Relaxed crystal structures

LuTiTaO6 (Pna21), relaxed in r2SCAN:
{"group": "Pna2_1", "cell": {"a": 10.98, "b": 5.11, "c": 7.328}, "sites": [["Lu", "4a", 0.0455, 0.543, 0.25], ["Ti", "4a", 0.1403, 0.0374, 0.9922], ["Ta", "4a", 0.1449, 0.0404, 0.5091], ["O", "4a", 0.972, 0.2444, 0.0467], ["O", "4a", 0.9755, 0.2403, 0.4561], ["O", "4a", 0.2053, 0.384, 0.0708], ["O", "4a", 0.2109, 0.3879, 0.4322], ["O", "4a", 0.1434, 0.9327, 0.2496], ["O", "4a", 0.8853, 0.8148, 0.2533]]}

LuTiTaO6 (P21/c), relaxed in r2SCAN:
{"group": "P2_1/c", "cell": {"a": 7.343, "b": 5.109, "c": 11.001, "beta": 90.01}, "sites": [["Lu", "4e", 0.2322, 0.5424, 0.0464], ["Ti", "4e", 0.9906, 0.0355, 0.1445], ["Ta", "4e", 0.5085, 0.0416, 0.1414], ["O", "4e", 0.0434, 0.2413, 0.9718], ["O", "4e", 0.4513, 0.2424, 0.975], ["O", "4e", 0.0667, 0.3815, 0.2108], ["O", "4e", 0.4284, 0.3915, 0.2058], ["O", "4e", 0.2526, 0.9336, 0.1436], ["O", "4e", 0.2502, 0.8132, 0.8856]]}

NaNdTiO4 (P-421m), relaxed in r2SCAN:
{"group": "P-42_1m", "cell": {"a": 5.276, "c": 12.982}, "sites": [["Na", "4e", 0.2505, 0.7505, 0.083], ["Nd", "4e", 0.2555, 0.7555, 0.3911], ["Ti", "4e", 0.252, 0.752, 0.7729], ["O", "4e", 0.2332, 0.7332, 0.5703], ["O", "4e", 0.2608, 0.7608, 0.9072], ["O", "4d", 0, 0, 0.2645], ["O", "2c", 0, 0.5, 0.7428], ["O", "2c", 0, 0.5, 0.2706]]}
